Relaxed structures: I4/mmm K2HgO2(001) on Fm-3m SrS(100)

5 cells of K2HgO2(001) on 4 of SrS(100), with [120] along [011]; the film is strained by −1.2% and −1.2% in the plane and +0.6% along its normal. The learned potential PET-MAD placed the film on the substrate, for up to three pairs of terminations. DFT then relaxed up to 6 Å on each side of the interface, with the rest of the substrate held and the rest of the film rigid, and the same atoms of each slab alone.

The interface (15 Hg, 30 K, 30 O, 24 S and 24 Sr atoms), relaxed in r2SCAN+rVV10:
123
Lattice="8.5205 0 0 0 8.5205 0 0 0 50.4" pbc="T T F"
S 0.004 0.003 6.713
S 4.264 0.003 6.713
S 0.004 4.264 6.713
S 4.264 4.264 6.713
Sr 2.134 2.133 6.759
Sr 6.394 2.133 6.759
Sr 2.134 6.393 6.759
Sr 6.394 6.393 6.759
Sr 0.005 0.004 9.701
Sr 4.265 0.004 9.701
S 2.133 2.134 9.716
S 6.393 2.134 9.716
Sr 0.005 4.264 9.701
Sr 4.265 4.264 9.701
S 2.133 6.395 9.716
S 6.393 6.395 9.716
S 0 0 12.723
S 4.26 0 12.723
Sr 2.13 2.13 12.723
Sr 6.39 2.13 12.723
S 0 4.26 12.723
S 4.26 4.26 12.723
Sr 2.13 6.39 12.723
Sr 6.39 6.39 12.723
Sr 0 0 15.735
Sr 4.26 0 15.735
S 2.13 2.13 15.735
S 6.39 2.13 15.735
Sr 0 4.26 15.735
Sr 4.26 4.26 15.735
S 2.13 6.39 15.735
S 6.39 6.39 15.735
Sr 2.103 2.102 18.746
Sr 6.418 2.1 18.747
S 0 4.259 18.729
S 4.261 4.259 18.705
Sr 2.104 6.418 18.748
Sr 6.42 6.416 18.749
S 4.261 8.519 18.728
S 0.001 8.519 18.782
Sr 4.26 4.259 21.561
Sr 8.52 4.255 21.617
Sr 4.264 8.519 21.617
S 6.366 2.131 21.768
S 2.136 2.153 21.764
S 2.156 6.384 21.769
S 6.389 6.362 21.772
Sr 0.009 8.519 22.176
O 0.034 -0.001 24.69
K 5.953 0.98 24.807
K 1.025 2.604 24.808
K 7.583 5.915 24.808
K 2.641 7.537 24.808
K 4.311 4.26 25.059
O 3.439 1.659 25.369
O 6.908 3.397 25.369
O 1.707 5.12 25.372
O 5.163 6.86 25.372
Hg 0.037 -0.001 26.714
Hg 3.451 1.653 27.326
Hg 6.912 3.406 27.326
Hg 1.701 5.108 27.329
Hg 5.153 6.863 27.329
O 0.043 8.517 28.683
O 3.457 1.683 29.296
O 6.878 3.409 29.296
O 1.731 5.103 29.3
O 5.151 6.829 29.3
K 6.008 0.848 29.619
K 0.896 2.552 29.619
K 4.304 4.256 29.619
K 7.712 5.96 29.619
K 2.6 7.665 29.619
K 3.452 1.7 31.867
K 6.86 3.404 31.867
K 1.748 5.109 31.867
K 5.156 6.813 31.867
K 0.044 8.517 31.867
O 6.008 0.848 32.275
O 0.896 2.552 32.275
O 4.304 4.256 32.275
O 7.712 5.96 32.275
O 2.6 7.664 32.275
Hg 6.007 0.848 34.262
Hg 0.895 2.552 34.262
Hg 4.303 4.256 34.262
Hg 7.711 5.96 34.262
Hg 2.599 7.665 34.262
O 6.008 0.848 36.25
O 0.895 2.552 36.25
O 4.304 4.256 36.25
O 7.712 5.96 36.25
O 2.6 7.664 36.25
K 3.452 1.7 36.657
K 6.86 3.404 36.657
K 1.748 5.108 36.657
K 5.156 6.812 36.657
K 0.044 8.517 36.657
K 6.008 0.848 38.904
K 0.896 2.553 38.904
K 4.304 4.257 38.904
K 7.712 5.961 38.904
K 2.6 7.665 38.904
O 3.447 1.699 39.305
O 6.855 3.403 39.305
O 1.742 5.107 39.305
O 5.151 6.811 39.305
O 0.038 8.515 39.305
Hg 3.454 1.7 41.276
Hg 6.862 3.405 41.276
Hg 1.75 5.109 41.276
Hg 5.158 6.813 41.276
Hg 0.045 8.517 41.276
O 3.458 1.699 43.251
O 6.866 3.403 43.251
O 1.754 5.107 43.251
O 5.162 6.811 43.251
O 0.049 8.515 43.251
K 6.013 0.848 43.693
K 0.901 2.552 43.693
K 4.309 4.256 43.693
K 7.717 5.96 43.693
K 2.605 7.665 43.693

The strained slab of I4/mmm K2HgO2(001) alone (15 Hg, 30 K and 30 O atoms), relaxed in r2SCAN+rVV10:
75
Lattice="8.5205 0 0 0 8.5205 0 0 0 32" pbc="T T F"
K 6.018 0.851 6.591
K 0.905 2.555 6.591
K 4.314 4.259 6.593
K 7.722 5.964 6.591
K 2.609 7.667 6.591
O 3.462 1.703 7.007
O 6.871 3.407 7.007
O 1.758 5.111 7.007
O 5.166 6.816 7.007
O 0.054 8.52 7.007
Hg 3.458 1.701 8.977
Hg 6.866 3.405 8.977
Hg 1.753 5.109 8.977
Hg 5.162 6.814 8.977
Hg 0.05 8.518 8.977
O 3.453 1.699 10.946
O 6.862 3.403 10.945
O 1.749 5.107 10.945
O 5.158 6.811 10.945
O 0.045 8.516 10.946
K 6.011 0.847 11.357
K 0.898 2.551 11.357
K 4.306 4.255 11.357
K 7.715 5.96 11.357
K 2.602 7.664 11.357
K 3.454 1.7 13.605
K 6.862 3.404 13.605
K 1.75 5.108 13.605
K 5.158 6.812 13.605
K 0.046 8.516 13.605
O 6.01 0.847 14.014
O 0.898 2.551 14.014
O 4.306 4.255 14.014
O 7.714 5.959 14.014
O 2.602 7.663 14.014
Hg 6.009 0.847 16.001
Hg 0.897 2.551 16.001
Hg 4.305 4.255 16.001
Hg 7.713 5.96 16.001
Hg 2.601 7.664 16.001
O 6.01 0.847 17.988
O 0.898 2.551 17.988
O 4.306 4.255 17.988
O 7.714 5.959 17.988
O 2.602 7.663 17.988
K 3.454 1.699 18.395
K 6.863 3.403 18.395
K 1.75 5.107 18.395
K 5.159 6.812 18.395
K 0.046 8.516 18.395
K 6.011 0.847 20.643
K 0.898 2.552 20.643
K 4.306 4.256 20.643
K 7.715 5.96 20.643
K 2.602 7.664 20.643
O 3.449 1.698 21.044
O 6.857 3.402 21.044
O 1.745 5.106 21.044
O 5.153 6.81 21.044
O 0.041 8.514 21.044
Hg 3.456 1.7 23.015
Hg 6.864 3.404 23.015
Hg 1.752 5.108 23.015
Hg 5.16 6.812 23.015
Hg 0.048 8.516 23.015
O 3.46 1.698 24.989
O 6.868 3.402 24.989
O 1.756 5.106 24.989
O 5.164 6.811 24.989
O 0.052 8.515 24.989
K 6.016 0.847 25.432
K 0.903 2.551 25.432
K 4.311 4.255 25.432
K 7.72 5.96 25.432
K 2.607 7.664 25.432
